Relaxed structures: I-42d MgGeP2(101) on P63/mmc Na3As(10-10)

4 cells of MgGeP2(101) on 3 of Na3As(10-10), with [13-1] along [1-21-3]; the film is strained by +1.6% and −4.5% in the plane and +1.7% along its normal. The learned potential PET-MAD placed the film on the substrate, for up to three pairs of terminations. DFT then relaxed up to 6 Å on each side of the interface, with the rest of the substrate held and the rest of the film rigid, and the same atoms of each slab alone.

The interface (36 As, 32 Ge, 32 Mg, 108 Na and 64 P atoms), relaxed in r2SCAN+rVV10:
272
Lattice="5.0107 8.9286 0 -10.0214 8.9286 0 0 0 60.48" pbc="T T F"
Na -5.016 6.698 7.091
Na -0.005 6.698 7.091
Na -5.016 15.626 7.091
Na -2.508 3.798 8.491
Na -7.517 9.586 8.49
Na -2.506 9.586 8.49
Na 2.504 9.586 8.49
Na -7.519 12.727 8.491
Na -2.508 12.727 8.491
As -2.509 6.692 8.569
As 2.502 6.692 8.569
As -2.508 15.62 8.569
As 0 2.228 9.774
As -5.011 11.156 9.774
As 0 11.156 9.774
Na -5.018 5.186 9.958
Na -0.007 5.186 9.958
Na -5.012 8.2 9.962
Na -0.001 8.2 9.962
Na -5.018 14.114 9.958
Na -5.012 17.128 9.962
Na -7.516 11.152 11.321
Na -2.505 11.152 11.321
Na 2.506 11.152 11.321
Na -2.508 6.686 11.422
Na 2.503 6.686 11.422
Na -2.508 15.615 11.422
Na 0 0.722 12.815
Na 0 3.742 12.815
As -5.011 6.697 12.815
As 0 6.697 12.815
Na -5.011 9.651 12.815
Na 0 9.651 12.815
Na -5.011 12.671 12.815
Na 0 12.671 12.815
As -5.011 15.625 12.815
As -2.505 2.232 14.261
Na -2.505 5.186 14.261
Na 2.505 5.186 14.261
Na -7.516 8.206 14.261
Na -2.505 8.206 14.261
Na 2.505 8.206 14.261
As -7.516 11.161 14.261
As -2.505 11.161 14.261
Na -2.505 14.115 14.261
Na 0 2.232 15.708
Na -5.011 6.697 15.708
Na 0 6.697 15.708
Na -5.011 11.161 15.708
Na 0 11.161 15.708
Na -5.011 15.625 15.708
Na -2.505 3.742 17.154
As -7.516 6.697 17.154
As -2.505 6.697 17.154
As 2.505 6.697 17.154
Na -7.516 9.651 17.154
Na -2.505 9.651 17.154
Na 2.505 9.651 17.154
Na -7.516 12.671 17.154
Na -2.505 12.671 17.154
As 0 2.232 18.601
Na -5.011 5.186 18.601
Na 0 5.186 18.601
Na -5.011 8.206 18.601
Na 0 8.206 18.601
As -5.011 11.161 18.601
As 0 11.161 18.601
Na -5.011 14.115 18.601
Na -5.011 17.135 18.601
Na -2.505 2.232 20.047
Na -7.516 6.697 20.047
Na -2.505 6.697 20.047
Na 2.505 6.697 20.047
Na -7.516 11.161 20.047
Na -2.505 11.161 20.047
Na 0 0.722 21.494
Na 0 3.742 21.494
As -5.011 6.697 21.494
As 0 6.697 21.494
Na -5.011 9.651 21.494
Na 0 9.651 21.494
Na -5.011 12.671 21.494
Na 0 12.671 21.494
As -5.011 15.625 21.494
As -2.505 2.232 22.94
Na -2.505 5.186 22.94
Na 2.505 5.186 22.94
Na -7.516 8.206 22.94
Na -2.505 8.206 22.94
Na 2.505 8.206 22.94
As -7.516 11.161 22.94
As -2.505 11.161 22.94
Na -2.505 14.115 22.94
Na 0 2.232 24.386
Na -5.011 6.697 24.386
Na 0 6.697 24.386
Na -5.011 11.161 24.386
Na 0 11.161 24.386
Na -5.011 15.625 24.386
Na -2.505 3.742 25.833
As -7.516 6.697 25.833
As -2.505 6.697 25.833
As 2.505 6.697 25.833
Na -7.516 9.651 25.833
Na -2.505 9.651 25.833
Na 2.505 9.651 25.833
Na -7.516 12.671 25.833
Na -2.505 12.671 25.833
As 0 2.232 27.279
Na -5.011 5.186 27.279
Na 0 5.186 27.279
Na -5.011 8.206 27.279
Na 0 8.206 27.279
As -5.011 11.161 27.279
As 0 11.161 27.279
Na -5.011 14.115 27.279
Na -5.011 17.135 27.279
Na -2.535 2.348 28.563
Na -2.428 11.427 28.616
Na -7.481 11.173 28.724
Na -7.502 6.783 28.927
Na -2.552 6.832 28.858
Na 2.454 6.09 29.214
Na -0.121 0.812 30.032
Na -0.068 9.783 29.975
Na -0.055 3.91 30.151
As -0.092 6.89 30.211
Na -4.343 9.425 30.212
Na -4.885 12.469 30.155
As -5.096 6.717 30.28
As -4.985 15.728 30.512
Na 0.191 12.659 30.661
As -2.307 2.289 31.247
Na 2.413 8.357 31.438
As -2.401 11.123 31.379
As -7.509 12.158 31.387
Na -2.391 5.362 31.703
Na -7.3 9.176 31.907
Na -2.05 14.023 31.958
Na 1.004 5.778 32.631
Na -1.086 8.625 32.627
Na -5.254 13.836 32.713
P -4.84 16.724 32.676
Na -0.046 1.952 32.958
Na -4.771 7.273 33.102
Mg -3.447 10.813 33.644
P -4.591 4.136 33.668
Mg 1.958 10.965 33.671
Mg -7.431 12.208 33.889
P 1.609 8.398 34.331
P -3.191 5.588 34.615
Mg -3.348 16.004 34.592
Ge 3.67 7.377 34.717
P -8.028 10.017 34.745
P -3.144 13.182 34.722
Ge -0.866 4.875 34.84
Ge -5.705 9.672 35.074
Ge -1.02 12.175 35.301
P -1.53 9.817 35.428
P -6.632 14.017 35.501
P -1.411 2.688 35.615
P -6.194 7.429 35.732
Ge 0.264 8.391 36.242
Ge 0.401 1.472 36.413
Ge -4.695 12.975 36.424
Ge -4.478 6.084 36.54
P -0.316 6.201 36.749
P -5.202 17.071 36.67
P -5.108 10.799 37.008
P -0.109 12.932 37.233
Mg -2.976 9.586 37.537
Mg -2.987 2.706 37.608
Mg 1.818 5.077 37.571
Mg -7.961 7.276 37.625
P 1.265 2.657 38.249
P 1.252 9.315 38.197
P -3.617 7.258 38.336
P -3.769 13.95 38.295
Mg -1.529 6.034 38.919
Mg 3.457 8.238 38.855
Mg -6.606 10.522 38.959
Mg -1.72 12.765 39.06
P -2.011 3.708 39.728
P 3 5.94 39.728
P -7.022 8.172 39.728
P -2.011 10.404 39.728
Ge -0.024 2.622 40.201
Ge -5.035 7.086 40.201
Ge -0.024 9.318 40.201
Ge -5.035 13.782 40.201
P -0.377 0.415 40.846
P -5.387 4.879 40.846
P -0.377 7.111 40.846
P -5.387 11.575 40.846
Ge -3.505 3.681 41.496
Ge 1.505 5.913 41.496
Ge -8.516 8.145 41.496
Ge -3.505 10.377 41.496
P 0.993 3.709 41.969
P -4.017 8.173 41.969
P 0.993 10.406 41.969
P -4.017 14.87 41.969
Mg -1.966 6.96 42.783
Mg 3.045 9.192 42.783
Mg -6.977 11.425 42.783
Mg -1.966 13.657 42.783
P -2.585 4.614 43.417
P 2.426 6.846 43.417
P -7.595 9.079 43.417
P -2.585 11.311 43.417
Mg -0.423 3.508 44.046
Mg -5.433 7.973 44.046
Mg -0.423 10.205 44.046
Mg -5.433 14.669 44.046
P -0.871 1.169 44.864
P -5.882 5.633 44.864
P -0.871 7.865 44.864
P -5.882 12.33 44.864
Ge -3.895 4.547 45.338
Ge 1.115 6.779 45.338
Ge -8.906 9.011 45.338
Ge -3.895 11.243 45.338
P 0.763 4.572 45.982
P -4.247 9.036 45.982
P 0.763 11.269 45.982
P -4.247 15.733 45.982
Ge -2.365 7.838 46.632
Ge 2.645 10.071 46.632
Ge -7.376 12.303 46.632
Ge -2.365 14.535 46.632
P -2.877 5.634 47.106
P 2.133 7.867 47.106
P -7.888 10.099 47.106
P -2.877 12.331 47.106
Mg -0.826 4.421 47.919
Mg -5.837 8.885 47.919
Mg -0.826 11.118 47.919
Mg -5.837 15.582 47.919
P -1.369 2.048 48.564
P -6.38 6.513 48.564
P -1.509 8.79 48.618
P -6.52 13.254 48.618
Mg -4.219 5.435 49.201
Mg 0.769 7.766 49.236
Mg -9.23 9.899 49.201
Mg -4.242 12.23 49.236
P 0.36 11.953 49.845
P -4.651 16.418 49.845
P 0.047 5.472 50.055
P -4.964 9.936 50.055
Ge 2.076 4.408 50.514
Ge -2.934 8.873 50.514
Ge 2.317 10.983 50.474
Ge -2.694 15.448 50.474
P -3.351 6.678 51.195
P -8.361 11.143 51.195
P 2.205 8.758 51.365
P -2.806 13.222 51.365
Ge -0.842 11.802 51.763
Ge -5.852 16.266 51.763
Ge -1.344 5.664 52.014
Ge -6.355 10.128 52.014
Mg -0.025 8.022 52.383
P -1.85 9.786 52.379
Mg -5.036 12.487 52.383
P -6.861 14.251 52.379
P -2.239 3.422 52.466
P -7.25 7.886 52.466
Mg -0.281 1.464 52.63
Mg -5.292 5.928 52.63
P 0.735 12.544 53.422
P -4.276 17.008 53.422

The strained slab of I-42d MgGeP2(101) alone (32 Ge, 32 Mg and 64 P atoms), relaxed in r2SCAN+rVV10:
128
Lattice="5.0107 8.9286 0 -10.0214 8.9286 0 0 0 33.6" pbc="T T F"
P -9.513 8.481 6.849
P 0.621 12.812 6.898
Mg 2.038 10.778 7.535
Mg -3.037 15.363 7.457
Mg 1.518 3.902 7.689
P -3.223 5.6 7.709
P 1.795 8.29 7.745
Mg -3.649 10.351 7.772
P -8.379 10.124 7.898
P -3.104 12.836 7.855
Ge -6.073 9.438 8.161
Ge -0.916 4.896 8.251
Ge 3.912 7.619 8.466
Ge -0.913 12.088 8.562
P -1.434 9.771 8.837
P -6.509 14.13 8.788
P -6.375 7.295 9.065
P -1.422 2.796 9.212
Ge 0.35 8.341 9.573
Ge -4.696 12.87 9.631
Ge -4.472 6.098 9.729
Ge 0.362 1.528 9.916
P -0.262 6.189 10.132
P -5.233 10.649 10.088
P -0.158 12.998 10.495
P -5.197 17.241 10.461
Mg 1.935 5.146 10.908
Mg -3.009 9.576 10.908
Mg -8.008 7.2 10.999
Mg 1.903 11.687 11.059
P 1.381 2.728 11.634
P -3.647 7.232 11.615
P 1.2 9.346 11.552
P -3.786 13.82 11.573
Mg -1.54 6.052 12.263
Mg -6.505 10.496 12.257
Mg 3.302 8.311 12.386
Mg -1.689 12.768 12.387
P -1.995 3.711 13.079
P 3.015 5.944 13.079
P -7.006 8.176 13.079
P -1.995 10.408 13.079
Ge -0.009 2.625 13.553
Ge -5.02 7.089 13.553
Ge -0.009 9.322 13.553
Ge -5.02 13.786 13.553
P -0.361 0.418 14.197
P -5.372 4.882 14.197
P -0.361 7.115 14.197
P -5.372 11.579 14.197
Ge -3.49 3.684 14.847
Ge 1.521 5.917 14.847
Ge -8.501 8.149 14.847
Ge -3.49 10.381 14.847
P 1.009 3.713 15.32
P -4.002 8.177 15.32
P 1.009 10.409 15.32
P -4.002 14.873 15.32
Mg -1.95 6.964 16.134
Mg 3.06 9.196 16.134
Mg -6.961 11.428 16.134
Mg -1.95 13.66 16.134
P -2.569 4.618 16.768
P 2.442 6.85 16.768
P -7.58 9.082 16.768
P -2.569 11.314 16.768
Mg -0.407 3.512 17.398
Mg -5.418 7.976 17.398
Mg -0.407 10.208 17.398
Mg -5.418 14.673 17.398
P -0.855 1.172 18.215
P -5.866 5.636 18.215
P -0.855 7.869 18.215
P -5.866 12.333 18.215
Ge -3.88 4.55 18.689
Ge 1.131 6.782 18.689
Ge -8.89 9.015 18.689
Ge -3.88 11.247 18.689
P 0.779 4.575 19.334
P -4.232 9.04 19.334
P 0.779 11.272 19.334
P -4.232 15.736 19.334
Ge -2.35 7.842 19.984
Ge 2.661 10.074 19.984
Ge -7.361 12.306 19.984
Ge -2.35 14.538 19.984
P -2.862 5.638 20.457
P 2.149 7.87 20.457
P -7.872 10.102 20.457
P -2.862 12.334 20.457
Mg -0.81 4.425 21.271
Mg -5.821 8.889 21.271
Mg -0.81 11.121 21.271
Mg -5.821 15.585 21.271
P -1.353 2.052 21.916
P -6.364 6.516 21.916
P -1.494 8.793 21.969
P -6.504 13.257 21.969
Mg -4.203 5.439 22.552
Mg 0.784 7.769 22.587
Mg -9.214 9.903 22.552
Mg -4.226 12.233 22.587
P 0.375 11.957 23.196
P -4.635 16.421 23.196
P 0.062 5.475 23.407
P -4.949 9.94 23.407
Ge 2.332 10.987 23.825
Ge -2.678 15.451 23.825
Ge 2.092 4.412 23.866
Ge -2.919 8.876 23.866
P -3.335 6.682 24.547
P -8.346 11.146 24.547
P 2.22 8.761 24.716
P -2.79 13.226 24.716
Ge -0.826 11.805 25.114
Ge -5.837 16.27 25.114
Ge -1.329 5.667 25.365
Ge -6.34 10.132 25.365
Mg -0.01 8.026 25.735
P -1.834 9.79 25.731
Mg -5.02 12.49 25.735
P -6.845 14.254 25.731
P -2.223 3.425 25.817
P -7.234 7.889 25.817
Mg -0.266 1.467 25.981
Mg -5.277 5.932 25.981
P 0.751 12.547 26.773
P -4.26 17.012 26.773
